Relaxed point defects in OsSbAs (Pmn21)

Each is one defect in a periodic cell, named by the atoms that it adds and removes. Nearby atoms may have rearranged, and its site needn't be the most stable one. Unless it was free, the lattice is the bulk crystal's, which may come from another functional.

Os in place of one As atom (As15Os17Sb16, charge +2, atomic moments summing to 0.9 μB), loosely relaxed in r2SCAN+rVV10:
48
Lattice="6.2627 -5.6818 -6.4511 6.2627 5.6818 -6.4511 6.2627 -5.6818 6.4511" pbc="T T T"
Sb 12.511 -0.481 -10.516
As 12.51 -2.452 -8.739
As 9.376 -2.444 -8.748
Sb 7.812 0.462 -7.308
Sb 10.942 0.452 -7.278
Os 9.375 -1.539 -6.456
Os 12.508 -1.527 -6.444
As 7.815 -3.222 -5.563
As 10.947 -3.21 -5.521
As 14.071 -3.21 -5.52
As 7.812 2.46 -5.531
Sb 9.378 -6.127 -4.076
Sb 12.508 -6.1 -4.082
Sb 15.638 -6.129 -4.075
Sb 6.249 -0.419 -4.074
Sb 9.377 -0.426 -4.087
Sb 12.509 -0.444 -4.055
Os 4.713 -4.094 -3.198
Os 7.775 -4.083 -3.199
Os 10.925 -4.127 -3.23
Os 14.093 -4.127 -3.228
Os 4.669 1.564 -3.234
Os 7.828 1.563 -3.234
Os 6.239 -2.396 -2.387
As 9.38 -8.124 -2.298
As 12.51 -8.117 -2.32
As 12.508 -2.451 -2.297
As 3.114 -2.402 -2.294
As 9.381 -2.401 -2.293
Sb 10.943 -5.22 -0.858
Sb 1.542 0.453 -0.852
Sb 4.675 0.47 -0.854
Sb 7.817 0.469 -0.854
Sb 7.813 -5.229 -0.83
Sb 10.948 0.456 -0.849
Os 6.245 -1.64 -0.144
Os 9.378 -7.22 -0.004
Os 12.507 -7.22 -0.022
Os 3.117 -1.527 -0.007
Os 9.371 -1.527 -0.007
Os 12.507 -1.536 0.006
As 10.94 -8.903 0.894
As 4.648 -3.227 0.948
As 7.842 -3.228 0.946
As 10.941 -3.221 0.92
Sb 9.381 -6.108 2.364
Os 4.68 -4.124 3.227
Os 7.816 -4.126 3.226

Os in place of one As atom (As15Os17Sb16, charge +4, atomic moments summing to 0.8 μB), loosely relaxed in r2SCAN+rVV10:
48
Lattice="6.2627 -5.6818 -6.4511 6.2627 5.6818 -6.4511 6.2627 -5.6818 6.4511" pbc="T T T"
Sb 12.512 -0.485 -10.521
As 9.386 -2.451 -8.749
As 12.511 -2.468 -8.737
Sb 10.937 0.434 -7.271
Sb 7.811 0.459 -7.319
Os 9.373 -1.547 -6.46
Os 12.505 -1.541 -6.454
As 7.812 -3.226 -5.573
As 10.942 -3.214 -5.521
As 14.07 -3.214 -5.522
As 7.814 2.456 -5.538
Sb 9.364 -6.117 -4.08
Sb 12.51 -6.107 -4.051
Sb 15.654 -6.119 -4.076
Sb 6.249 -0.375 -4.126
Sb 9.38 -0.429 -4.088
Sb 12.509 -0.449 -4.064
Os 10.918 -4.133 -3.241
Os 14.101 -4.131 -3.241
Os 4.77 -4.042 -3.172
Os 7.72 -4.031 -3.171
Os 4.676 1.554 -3.241
Os 7.821 1.553 -3.242
Os 6.241 -2.352 -2.375
As 9.371 -8.129 -2.302
As 12.51 -8.131 -2.312
As 12.509 -2.457 -2.302
As 3.091 -2.418 -2.284
As 9.406 -2.415 -2.282
Sb 10.937 -5.223 -0.867
Sb 1.54 0.451 -0.851
Sb 4.676 0.463 -0.854
Sb 7.819 0.462 -0.855
Sb 7.812 -5.247 -0.821
Sb 10.955 0.453 -0.848
Os 6.247 -1.649 -0.102
Os 9.374 -7.227 -0.009
Os 12.504 -7.222 -0.015
Os 3.11 -1.525 -0.014
Os 9.383 -1.525 -0.011
Os 12.51 -1.542 0.009
As 10.936 -8.907 0.881
As 10.944 -3.226 0.914
As 4.649 -3.21 0.961
As 7.845 -3.209 0.961
Sb 9.377 -6.11 2.362
Os 4.682 -4.12 3.221
Os 7.813 -4.122 3.221

Os in place of one As atom (As15Os17Sb16, charge -2, atomic moments summing to 1 μB), loosely relaxed in r2SCAN+rVV10:
48
Lattice="6.2627 -5.6818 -6.4511 6.2627 5.6818 -6.4511 6.2627 -5.6818 6.4511" pbc="T T T"
Sb 12.5 -0.368 -10.484
Os 10.778 1.531 -9.634
As 12.512 -2.438 -8.777
As 9.404 -2.465 -8.743
Sb 7.804 0.426 -7.302
Sb 10.945 0.495 -7.263
Os 12.514 -1.525 -6.462
Os 9.398 -1.547 -6.449
As 10.977 -3.269 -5.556
As 7.853 -3.235 -5.518
As 14.065 -3.217 -5.509
As 7.769 2.432 -5.524
Sb 9.389 -6.154 -4.095
Sb 12.543 -6.145 -4.118
Sb 15.636 -6.147 -4.075
Sb 9.408 -0.426 -4.078
Sb 12.514 -0.432 -4.072
Sb 6.268 -0.47 -4.04
Os 10.988 -4.159 -3.239
Os 7.97 -4.144 -3.2
Os 14.047 -4.142 -3.222
Os 4.679 1.527 -3.233
Os 7.842 1.549 -3.236
Os 6.334 -2.46 -2.449
As 9.389 -8.131 -2.304
As 12.532 -8.13 -2.318
As 3.092 -2.415 -2.266
As 9.436 -2.423 -2.296
As 12.509 -2.449 -2.288
Sb 10.969 -5.254 -0.854
Sb 4.705 0.294 -0.86
Sb 7.845 0.469 -0.852
Sb 10.957 0.468 -0.858
Sb 7.849 -5.241 -0.843
Sb 1.532 0.483 -0.845
Os 6.492 -1.685 -0.21
Os 12.515 -7.261 0.008
Os 9.392 -7.236 0.002
Os 2.91 -1.522 0.002
Os 9.434 -1.54 -0.005
Os 12.484 -1.517 0.01
As 10.923 -8.927 0.947
As 7.929 -3.276 0.938
As 10.977 -3.229 0.929
As 4.667 -3.078 0.886
Sb 9.384 -6.139 2.389
Os 4.696 -4.102 3.206
Os 7.838 -4.135 3.22

Os in place of one As atom (As15Os17Sb16, charge -4, atomic moments summing to 1 μB), loosely relaxed in r2SCAN+rVV10:
48
Lattice="6.2627 -5.6818 -6.4511 6.2627 5.6818 -6.4511 6.2627 -5.6818 6.4511" pbc="T T T"
Sb 12.501 -0.288 -10.481
Os 10.694 1.524 -9.652
As 12.509 -2.444 -8.797
As 9.398 -2.459 -8.74
Sb 7.796 0.421 -7.304
Sb 10.928 0.507 -7.283
Os 9.397 -1.548 -6.451
Os 12.514 -1.507 -6.465
Os 6.253 -1.583 -6.425
As 10.986 -3.273 -5.57
As 7.871 -3.232 -5.5
As 14.061 -3.214 -5.521
As 7.76 2.428 -5.523
Sb 9.402 -6.166 -4.105
Sb 12.549 -6.154 -4.128
Sb 15.618 -6.159 -4.073
Sb 9.402 -0.419 -4.09
Sb 12.515 -0.427 -4.07
Sb 6.251 -0.521 -3.983
Os 8.061 -4.15 -3.208
Os 11.013 -4.16 -3.241
Os 14.028 -4.138 -3.225
Os 4.637 1.534 -3.22
Os 7.87 1.555 -3.232
Os 6.348 -2.53 -2.444
As 9.395 -8.122 -2.31
As 12.532 -8.142 -2.313
As 3.061 -2.41 -2.275
As 9.456 -2.41 -2.301
As 12.507 -2.442 -2.285
Sb 7.848 -5.23 -0.857
Sb 4.705 0.241 -0.863
Sb 7.866 0.465 -0.863
Sb 10.955 0.475 -0.854
Sb 10.977 -5.254 -0.849
Sb 1.532 0.491 -0.834
Os 6.538 -1.652 -0.165
Os 9.389 -7.228 -0.005
Os 2.872 -1.524 -0.002
Os 9.445 -1.54 -0.001
Os 12.479 -1.507 0.014
As 4.675 -3.077 0.844
As 7.934 -3.288 0.938
As 10.904 -8.92 0.956
As 10.977 -3.221 0.95
Sb 9.383 -6.136 2.382
Os 4.695 -4.101 3.206
Os 7.843 -4.137 3.23

Sb in place of one Os atom (As16Os15Sb17, charge +1), relaxed in r2SCAN+rVV10:
48
Lattice="6.2627 -5.6818 -6.4511 6.2627 5.6818 -6.4511 6.2627 -5.6818 6.4511" pbc="T T T"
Sb 12.529 -0.43 -10.53
As 12.535 -2.421 -8.771
As 9.413 -2.443 -8.735
Sb 7.775 0.456 -7.304
Sb 10.973 0.482 -7.293
Os 9.525 -1.5 -6.487
Os 12.548 -1.497 -6.478
As 8.018 -3.257 -5.556
As 10.986 -3.2 -5.557
As 7.837 2.467 -5.556
As 14.075 -3.195 -5.546
Sb 15.628 -6.173 -4.062
Sb 9.404 -6.124 -4.088
Sb 12.524 -6.053 -4.138
Sb 9.383 -0.437 -4.14
Sb 12.542 -0.438 -4.104
Sb 6.258 -0.452 -3.874
Os 7.862 -4.127 -3.252
Os 10.96 -4.098 -3.267
Os 4.643 -4.167 -3.194
Os 14.094 -4.128 -3.236
Os 4.698 1.565 -3.234
Os 7.84 1.559 -3.238
As 12.524 -8.15 -2.541
As 9.39 -8.109 -2.324
As 6.242 -2.524 -2.258
As 3.126 -2.43 -2.322
As 9.383 -2.421 -2.348
As 12.542 -2.429 -2.327
Sb 7.836 -5.214 -0.884
Sb 11.028 -5.085 -0.878
Sb 10.938 0.363 -0.94
Sb 1.58 0.453 -0.868
Sb 4.7 0.462 -0.857
Sb 7.826 0.46 -0.85
Os 9.392 -7.148 -0.054
Os 6.262 -1.551 -0.008
Os 9.373 -1.56 -0.026
Os 3.137 -1.523 -0.019
Os 12.533 -1.51 -0.013
Sb 12.2 -7.616 0.101
As 10.533 -9.243 0.941
As 4.688 -3.221 0.908
As 7.832 -3.244 0.898
As 10.965 -3.171 0.939
Sb 9.415 -6.114 2.332
Os 4.676 -4.145 3.199
Os 7.852 -4.135 3.211

Sb in place of one Os atom (As16Os15Sb17, charge +3, atomic moments summing to 1.5 μB), loosely relaxed in r2SCAN+rVV10:
48
Lattice="6.2627 -5.6818 -6.4511 6.2627 5.6818 -6.4511 6.2627 -5.6818 6.4511" pbc="T T T"
Sb 12.531 -0.44 -10.539
As 12.539 -2.429 -8.767
As 9.414 -2.453 -8.725
Sb 7.866 0.455 -7.305
Sb 10.986 0.468 -7.3
Os 9.512 -1.518 -6.475
Os 12.548 -1.527 -6.467
As 8.021 -3.249 -5.535
As 10.994 -3.223 -5.543
As 14.065 -3.218 -5.529
As 7.826 2.471 -5.538
Sb 12.52 -6.049 -4.162
Sb 15.636 -6.183 -4.059
Sb 9.395 -6.138 -4.091
Sb 12.543 -0.453 -4.091
Sb 9.391 -0.443 -4.129
Sb 6.258 -0.437 -3.847
Os 7.837 -4.119 -3.266
Os 10.958 -4.12 -3.253
Os 4.664 -4.157 -3.224
Os 14.089 -4.151 -3.228
Os 4.702 1.564 -3.234
Os 7.838 1.555 -3.245
As 12.525 -8.152 -2.603
As 9.385 -8.119 -2.32
As 6.245 -2.529 -2.253
As 3.124 -2.439 -2.325
As 9.379 -2.421 -2.349
As 12.54 -2.443 -2.321
Sb 7.805 -5.225 -0.88
Sb 10.881 -5.037 -0.864
Sb 10.949 0.376 -0.932
Sb 1.573 0.452 -0.871
Sb 4.694 0.454 -0.854
Sb 7.836 0.456 -0.853
Sb 12.214 -7.435 -0.005
Os 9.392 -7.18 -0.04
Os 9.384 -1.566 -0.024
Os 3.133 -1.543 -0.023
Os 6.266 -1.548 -0.02
Os 12.535 -1.522 -0.017
As 4.689 -3.225 0.901
As 7.834 -3.244 0.894
As 10.585 -9.183 0.955
As 10.981 -3.144 0.98
Sb 9.41 -6.125 2.343
Os 4.68 -4.145 3.197
Os 7.852 -4.139 3.209

Sb in place of one Os atom (As16Os15Sb17, charge -1), loosely relaxed in r2SCAN+rVV10:
48
Lattice="6.2627 -5.6818 -6.4511 6.2627 5.6818 -6.4511 6.2627 -5.6818 6.4511" pbc="T T T"
Sb 12.529 -0.434 -10.53
As 12.538 -2.414 -8.764
As 9.399 -2.446 -8.736
Sb 7.732 0.428 -7.29
Sb 10.97 0.473 -7.299
Os 9.534 -1.5 -6.477
Os 12.555 -1.496 -6.472
Os 6.272 4.158 -6.455
As 11.004 -3.203 -5.558
As 7.835 2.455 -5.553
As 8.047 -3.298 -5.531
As 14.097 -3.197 -5.536
Sb 12.514 -6.049 -4.154
Sb 15.61 -6.166 -4.059
Sb 9.413 -6.127 -4.091
Sb 9.371 -0.437 -4.127
Sb 12.54 -0.449 -4.098
Sb 6.264 -0.441 -3.902
Os 10.955 -4.091 -3.263
Os 4.641 -4.183 -3.206
Os 7.868 -4.149 -3.241
Os 14.08 -4.125 -3.226
Os 4.704 1.568 -3.218
Os 7.835 1.574 -3.22
As 12.505 -8.138 -2.576
As 9.406 -8.108 -2.322
As 6.249 -2.516 -2.28
As 3.13 -2.446 -2.32
As 9.37 -2.428 -2.334
As 12.535 -2.437 -2.314
Sb 7.833 -5.207 -0.87
Sb 10.978 -5.069 -0.872
Sb 1.581 0.449 -0.87
Sb 10.937 0.373 -0.937
Sb 4.701 0.464 -0.853
Sb 7.82 0.469 -0.85
Os 9.395 -7.138 -0.05
Os 3.133 -1.532 -0.024
Os 6.262 -1.548 -0.024
Os 9.344 -1.53 -0.021
Sb 12.306 -7.595 0.065
As 10.588 -9.199 0.933
As 4.698 -3.226 0.894
As 7.817 -3.235 0.902
As 10.94 -3.174 0.929
Sb 9.42 -6.105 2.339
Os 4.675 -4.167 3.181
Os 7.83 -4.144 3.202

Sb in place of one Os atom (As16Os15Sb17, charge -3), loosely relaxed in r2SCAN+rVV10:
48
Lattice="6.2627 -5.6818 -6.4511 6.2627 5.6818 -6.4511 6.2627 -5.6818 6.4511" pbc="T T T"
Sb 12.524 -0.413 -10.53
As 9.464 -2.396 -8.758
As 12.526 -2.391 -8.739
Sb 7.746 0.519 -7.275
Sb 10.958 0.493 -7.306
Os 9.501 -1.484 -6.487
Os 12.525 -1.438 -6.463
As 8.139 -3.407 -5.543
As 11.005 -3.182 -5.535
As 14.044 -3.184 -5.535
As 7.82 2.512 -5.514
Sb 9.422 -6.122 -4.069
Sb 15.628 -6.121 -4.066
Sb 9.306 -0.484 -4.116
Sb 12.526 -0.266 -4.064
Sb 12.523 -6.147 -4.034
Sb 6.262 -0.458 -3.982
Os 10.657 1.499 -3.26
Os 4.676 -4.152 -3.222
Os 7.85 -4.153 -3.22
Os 10.983 -4.11 -3.22
Os 14.063 -4.112 -3.221
Os 4.764 1.58 -3.197
Os 7.764 1.579 -3.199
As 12.528 -8.461 -2.642
As 9.323 -8.079 -2.309
As 6.262 -2.479 -2.27
As 3.14 -2.446 -2.314
As 9.382 -2.444 -2.311
As 12.524 -2.374 -2.346
Sb 7.832 -5.19 -0.854
Sb 1.637 0.414 -0.929
Sb 10.888 0.414 -0.93
Sb 11.041 -5.161 -0.821
Sb 4.738 0.449 -0.837
Sb 7.786 0.449 -0.838
Sb 12.525 -7.74 -0.086
Os 9.284 -7.17 -0.036
Os 3.156 -1.525 -0.008
Os 9.368 -1.522 -0.005
Os 12.524 -1.47 -0.018
Os 6.263 -1.582 0.05
As 10.647 -9.091 0.906
As 7.885 -3.25 0.932
As 4.641 -3.25 0.932
As 10.968 -3.168 0.94
Sb 9.484 -6.166 2.331
Os 8.133 -4.183 3.19

Sb in place of one Os atom (As16Os15Sb17, charge +2, atomic moments summing to 0.8 μB), relaxed in r2SCAN+rVV10:
48
Lattice="6.2627 -5.6818 -6.4511 6.2627 5.6818 -6.4511 6.2627 -5.6818 6.4511" pbc="T T T"
Sb 12.532 -0.429 -10.532
As 12.539 -2.426 -8.774
As 9.412 -2.453 -8.728
Sb 7.824 0.449 -7.304
Sb 10.98 0.475 -7.291
Os 9.517 -1.515 -6.482
Os 12.55 -1.51 -6.478
As 7.837 2.464 -5.559
As 8.027 -3.229 -5.54
As 11.003 -3.208 -5.548
As 14.086 -3.203 -5.543
Sb 12.53 -6.038 -4.155
Sb 15.633 -6.181 -4.056
Sb 9.403 -6.124 -4.09
Sb 9.389 -0.441 -4.139
Sb 12.542 -0.447 -4.103
Sb 6.255 -0.448 -3.849
Os 7.857 -4.11 -3.266
Os 10.97 -4.108 -3.255
Os 4.643 -4.168 -3.195
Os 14.102 -4.132 -3.231
Os 7.838 1.55 -3.25
Os 4.701 1.563 -3.235
As 12.524 -8.152 -2.584
As 9.379 -8.113 -2.329
As 3.13 -2.428 -2.319
As 9.388 -2.418 -2.348
As 12.552 -2.432 -2.319
As 6.24 -2.548 -2.245
Sb 7.82 -5.217 -0.887
Sb 10.961 -5.063 -0.865
Sb 10.933 0.362 -0.938
Sb 1.567 0.462 -0.862
Sb 4.694 0.463 -0.851
Sb 7.832 0.456 -0.853
Os 9.39 -7.15 -0.06
Sb 12.161 -7.556 0.046
Os 9.376 -1.574 -0.023
Os 3.135 -1.519 -0.019
Os 6.261 -1.547 -0.014
Os 12.533 -1.514 -0.01
As 10.551 -9.235 0.944
As 4.681 -3.218 0.905
As 7.83 -3.248 0.896
As 10.977 -3.152 0.969
Sb 9.411 -6.121 2.33
Os 4.676 -4.144 3.2
Os 7.848 -4.142 3.213

Sb in place of one Os atom (As16Os15Sb17, charge +4, atomic moments summing to 0.8 μB), relaxed in r2SCAN+rVV10:
48
Lattice="6.2627 -5.6818 -6.4511 6.2627 5.6818 -6.4511 6.2627 -5.6818 6.4511" pbc="T T T"
Sb 12.532 -0.437 -10.541
As 12.539 -2.432 -8.774
As 9.416 -2.462 -8.723
Sb 7.915 0.457 -7.312
Sb 10.99 0.466 -7.302
Os 9.508 -1.531 -6.475
Os 12.546 -1.537 -6.469
As 8.048 -3.24 -5.522
As 11.007 -3.231 -5.538
As 14.068 -3.22 -5.527
As 7.828 2.47 -5.542
Sb 12.525 -6.026 -4.183
Sb 15.641 -6.189 -4.058
Sb 9.395 -6.143 -4.086
Sb 12.539 -0.46 -4.089
Sb 9.397 -0.444 -4.135
Sb 6.259 -0.434 -3.802
Os 7.841 -4.109 -3.278
Os 7.835 1.545 -3.26
Os 4.659 -4.154 -3.229
Os 14.098 -4.151 -3.225
Os 10.961 -4.126 -3.242
Os 4.703 1.557 -3.243
As 12.525 -8.154 -2.638
As 9.383 -2.414 -2.354
As 9.374 -8.123 -2.318
As 3.127 -2.433 -2.323
As 12.546 -2.447 -2.311
As 6.245 -2.568 -2.232
Sb 7.781 -5.226 -0.886
Sb 10.806 -5.017 -0.859
Sb 10.949 0.377 -0.923
Sb 1.568 0.454 -0.864
Sb 4.689 0.454 -0.852
Sb 7.843 0.455 -0.853
Sb 12.204 -7.389 -0.033
Os 9.383 -7.179 -0.046
Os 9.385 -1.577 -0.025
Os 3.135 -1.542 -0.02
Os 6.267 -1.545 -0.025
Os 12.537 -1.526 -0.014
As 4.685 -3.225 0.902
As 7.833 -3.247 0.895
As 10.592 -9.164 0.955
As 10.99 -3.137 0.991
Sb 9.403 -6.13 2.34
Os 4.68 -4.143 3.206
Os 7.847 -4.141 3.216

Sb in place of one Os atom (As16Os15Sb17, charge -2, atomic moments summing to 0.7 μB), loosely relaxed in r2SCAN+rVV10:
48
Lattice="6.2627 -5.6818 -6.4511 6.2627 5.6818 -6.4511 6.2627 -5.6818 6.4511" pbc="T T T"
Sb 12.525 -0.41 -10.535
As 9.474 -2.399 -8.755
As 12.525 -2.394 -8.747
Sb 7.753 0.509 -7.293
Sb 10.957 0.49 -7.295
Os 9.498 -1.491 -6.487
Os 12.525 -1.446 -6.463
As 8.14 -3.402 -5.527
As 11.005 -3.183 -5.537
As 14.046 -3.184 -5.535
As 7.812 2.505 -5.527
Sb 9.415 -6.13 -4.072
Sb 15.636 -6.129 -4.071
Sb 9.322 -0.477 -4.118
Sb 12.525 -0.263 -4.065
Sb 12.524 -6.13 -4.049
Sb 6.261 -0.479 -3.945
Os 4.659 -4.155 -3.21
Os 7.868 -4.155 -3.21
Os 10.968 -4.116 -3.231
Os 14.08 -4.118 -3.23
Os 10.665 1.517 -3.25
Os 4.76 1.574 -3.218
Os 7.766 1.573 -3.218
As 12.527 -8.426 -2.642
As 12.525 -2.379 -2.357
As 9.313 -8.081 -2.303
As 6.263 -2.506 -2.255
As 3.137 -2.438 -2.313
As 9.386 -2.437 -2.313
Sb 1.631 0.42 -0.926
Sb 10.895 0.42 -0.926
Sb 7.832 -5.193 -0.844
Sb 11.034 -5.169 -0.842
Sb 4.733 0.453 -0.844
Sb 7.792 0.454 -0.842
Sb 12.524 -7.734 -0.04
Os 9.288 -7.175 -0.035
Os 6.263 -1.578 0.044
Os 3.147 -1.526 -0.012
Os 9.377 -1.525 -0.011
Os 12.526 -1.474 -0.028
As 10.646 -9.085 0.924
As 4.638 -3.245 0.933
As 7.888 -3.246 0.932
As 10.976 -3.174 0.925
Sb 9.466 -6.159 2.333
Os 8.124 -4.164 3.199

As in place of one Os atom (As17Os15Sb16, charge +1), relaxed in r2SCAN+rVV10:
48
Lattice="6.2627 -5.6818 -6.4511 6.2627 5.6818 -6.4511 6.2627 -5.6818 6.4511" pbc="T T T"
Sb 12.517 -0.438 -10.529
As 9.388 -2.433 -8.781
As 12.504 -2.432 -8.77
Sb 10.924 0.462 -7.325
Sb 7.706 0.555 -7.32
Os 9.362 -1.495 -6.501
Os 12.486 -1.512 -6.476
As 6.621 -1.977 -6.303
As 8.148 -3.509 -5.499
As 10.967 -3.207 -5.548
As 14.067 -3.201 -5.546
As 7.818 2.49 -5.523
Sb 9.411 -6.165 -4.063
Sb 12.517 -6.071 -4.11
Sb 15.648 -6.114 -4.088
Sb 9.365 -0.441 -4.117
Sb 12.499 -0.444 -4.099
Sb 6.263 -0.462 -3.924
Os 4.685 -4.116 -3.257
Os 14.087 -4.105 -3.26
Os 7.863 -4.165 -3.19
Os 10.948 -4.132 -3.238
Os 4.683 1.549 -3.243
Os 7.818 1.556 -3.235
As 12.525 -8.163 -2.46
As 9.367 -8.126 -2.29
As 6.291 -2.499 -2.263
As 3.137 -2.43 -2.336
As 9.396 -2.433 -2.313
As 12.502 -2.438 -2.32
Sb 11.022 -5.24 -0.853
Sb 1.576 0.372 -0.927
Sb 4.689 0.458 -0.857
Sb 7.814 0.463 -0.855
Sb 10.946 0.46 -0.854
Sb 7.812 -5.204 -0.832
Os 9.273 -7.185 -0.031
Os 3.136 -1.551 -0.02
Os 6.251 -1.546 -0.002
Os 9.383 -1.513 -0.013
Os 12.511 -1.519 -0.01
As 10.839 -8.875 0.887
As 4.68 -3.238 0.907
As 7.827 -3.217 0.915
As 10.94 -3.222 0.889
Sb 9.392 -6.125 2.322
Os 4.673 -4.137 3.22
Os 7.834 -4.144 3.205

As in place of one Os atom (As17Os15Sb16, charge +3), loosely relaxed in r2SCAN+rVV10:
48
Lattice="6.2627 -5.6818 -6.4511 6.2627 5.6818 -6.4511 6.2627 -5.6818 6.4511" pbc="T T T"
Sb 12.532 -0.441 -10.534
As 12.542 -2.433 -8.772
As 9.403 -2.455 -8.719
Sb 7.802 0.437 -7.325
Sb 10.97 0.46 -7.287
Os 9.472 -1.522 -6.468
Os 12.557 -1.528 -6.471
Os 6.276 4.161 -6.463
As 7.848 2.454 -5.585
As 8.008 -3.195 -5.524
As 11.007 -3.21 -5.541
As 14.102 -3.211 -5.548
Sb 12.535 -6.02 -4.177
Sb 9.4 -6.124 -4.094
Sb 12.54 -0.452 -4.091
Sb 9.394 -0.441 -4.126
Sb 15.636 -6.188 -4.047
Sb 6.247 -0.438 -3.862
Os 7.834 -4.096 -3.287
Os 10.971 -4.112 -3.251
Os 7.831 1.548 -3.275
Os 4.656 -4.173 -3.199
Os 14.11 -4.135 -3.241
Os 4.701 1.565 -3.246
As 12.518 -8.145 -2.553
As 9.379 -8.113 -2.331
As 3.131 -2.433 -2.318
As 9.388 -2.422 -2.338
As 12.56 -2.445 -2.311
As 6.227 -2.567 -2.238
Sb 7.838 -5.227 -0.879
Sb 10.992 -5.067 -0.862
Sb 10.941 0.36 -0.942
Sb 1.559 0.47 -0.855
Sb 4.692 0.471 -0.856
Sb 7.844 0.464 -0.868
Os 9.444 -7.164 -0.059
Os 9.385 -1.564 -0.018
Os 3.142 -1.509 -0.022
Os 6.269 -1.535 -0.033
As 12.006 -7.555 0.064
As 10.643 -9.216 0.949
As 4.687 -3.214 0.901
As 7.837 -3.24 0.897
As 10.982 -3.154 0.962
Sb 9.404 -6.124 2.335
Os 4.687 -4.128 3.208
Os 7.83 -4.134 3.223

As in place of one Os atom (As17Os15Sb16, charge -1), loosely relaxed in r2SCAN+rVV10:
48
Lattice="6.2627 -5.6818 -6.4511 6.2627 5.6818 -6.4511 6.2627 -5.6818 6.4511" pbc="T T T"
Sb 12.515 -0.421 -10.539
As 9.401 -2.437 -8.769
As 12.519 -2.423 -8.784
Sb 7.729 0.456 -7.314
Sb 10.956 0.489 -7.311
Os 9.51 -1.497 -6.494
Os 12.517 -1.489 -6.485
As 6.254 -1.991 -6.257
As 10.984 -3.206 -5.557
As 14.052 -3.207 -5.554
As 7.822 2.463 -5.566
As 8.048 -3.309 -5.53
Sb 9.401 -6.132 -4.082
Sb 12.516 -6.1 -4.103
Sb 15.632 -6.13 -4.085
Sb 9.376 -0.438 -4.133
Sb 12.518 -0.436 -4.106
Sb 6.254 -0.483 -3.932
Os 10.958 -4.122 -3.251
Os 4.653 -4.145 -3.223
Os 7.855 -4.145 -3.226
Os 14.074 -4.123 -3.247
Os 4.698 1.549 -3.248
Os 7.816 1.547 -3.246
As 12.522 -8.158 -2.451
As 9.372 -8.12 -2.316
As 6.254 -2.497 -2.268
As 3.113 -2.438 -2.327
As 9.393 -2.437 -2.329
As 12.515 -2.438 -2.323
Sb 7.819 -5.195 -0.864
Sb 11.046 -5.225 -0.865
Sb 1.572 0.446 -0.891
Sb 10.938 0.446 -0.888
Sb 4.7 0.463 -0.865
Sb 7.812 0.463 -0.861
Os 9.262 -7.182 -0.04
Os 3.125 -1.518 -0.021
Os 6.255 -1.542 -0.006
Os 9.384 -1.519 -0.023
Os 12.519 -1.504 -0.016
As 10.724 -8.992 0.924
As 4.687 -3.217 0.904
As 7.824 -3.219 0.901
As 10.953 -3.219 0.883
Sb 9.398 -6.121 2.321
Os 4.67 -4.141 3.194
Os 7.841 -4.14 3.191

As in place of one Os atom (As17Os15Sb16, charge -3), relaxed in r2SCAN+rVV10:
48
Lattice="6.2627 -5.6818 -6.4511 6.2627 5.6818 -6.4511 6.2627 -5.6818 6.4511" pbc="T T T"
Sb 12.561 -0.428 -10.571
As 9.404 -2.429 -8.771
As 12.537 -2.411 -8.789
Sb 7.73 0.427 -7.294
Sb 10.963 0.474 -7.31
Os 9.527 -1.5 -6.485
Os 12.531 -1.494 -6.476
Os 6.524 4.184 -6.466
As 6.209 -2.019 -6.289
As 7.893 2.427 -5.56
As 8.046 -3.289 -5.531
As 10.994 -3.202 -5.544
As 14.063 -3.204 -5.536
Sb 9.431 -6.117 -4.077
Sb 12.501 -6.09 -4.085
Sb 15.604 -6.141 -4.109
Sb 9.372 -0.456 -4.115
Sb 12.537 -0.456 -4.087
Sb 6.254 -0.456 -3.946
Os 4.709 1.591 -3.261
Os 4.664 -4.182 -3.235
Os 7.853 -4.148 -3.228
Os 10.966 -4.092 -3.215
Os 14.087 -4.136 -3.232
Os 7.833 1.555 -3.24
As 12.505 -8.191 -2.446
As 9.401 -8.133 -2.305
As 3.144 -2.455 -2.32
As 6.241 -2.495 -2.27
As 9.349 -2.426 -2.294
As 12.578 -2.429 -2.285
Sb 7.825 -5.211 -0.868
Sb 1.627 0.475 -0.883
Sb 4.714 0.476 -0.879
Sb 7.773 0.497 -0.857
Sb 11.046 -5.146 -0.812
Sb 10.943 0.268 -0.847
Os 9.286 -7.181 -0.028
Os 6.217 -1.551 0.008
Os 3.191 -1.521 -0.014
Os 9.124 -1.511 -0.024
As 10.954 -3.028 0.839
As 10.718 -9.071 0.887
As 7.776 -3.261 0.904
As 4.696 -3.24 0.924
Sb 9.426 -6.108 2.331
Os 4.677 -4.195 3.214
Os 7.843 -4.146 3.195

As in place of one Os atom (As17Os15Sb16, charge -5), loosely relaxed in r2SCAN+rVV10:
48
Lattice="6.2627 -5.6818 -6.4511 6.2627 5.6818 -6.4511 6.2627 -5.6818 6.4511" pbc="T T T"
Sb 12.553 -0.413 -10.572
As 9.46 -2.383 -8.78
As 12.527 -2.388 -8.766
Sb 7.714 0.435 -7.283
Sb 10.946 0.493 -7.316
Os 9.518 -1.488 -6.489
Os 12.52 -1.445 -6.469
Os 6.512 4.216 -6.484
As 8.041 -3.294 -5.57
As 11 -3.174 -5.53
As 14.036 -3.18 -5.533
As 7.858 2.452 -5.545
Sb 9.421 -6.095 -4.087
Sb 15.604 -6.114 -4.111
Sb 9.306 -0.49 -4.111
Sb 12.53 -0.271 -4.055
Sb 12.495 -6.158 -3.998
Sb 6.248 -0.453 -4.035
Os 4.676 -4.161 -3.251
Os 7.831 -4.134 -3.24
Os 10.964 -4.091 -3.2
Os 14.071 -4.126 -3.225
Os 10.665 1.471 -3.237
Os 4.758 1.603 -3.233
Os 7.764 1.574 -3.227
As 12.508 -8.484 -2.53
As 9.332 -8.092 -2.32
As 3.147 -2.451 -2.321
As 6.237 -2.46 -2.278
As 9.33 -2.424 -2.285
As 12.569 -2.369 -2.326
Sb 7.823 -5.196 -0.871
Sb 10.891 0.266 -0.879
Sb 1.677 0.467 -0.913
Sb 4.738 0.468 -0.858
Sb 7.736 0.491 -0.852
Sb 11.041 -5.137 -0.789
As 12.473 -7.816 -0.053
Os 9.273 -7.18 -0.041
Os 3.182 -1.521 -0.015
Os 9.111 -1.498 -0.018
Os 6.206 -1.582 0.067
As 10.709 -9.069 0.846
As 7.833 -3.279 0.93
As 10.961 -3.001 0.858
As 4.632 -3.259 0.952
Sb 9.478 -6.145 2.32
Os 8.119 -4.17 3.192
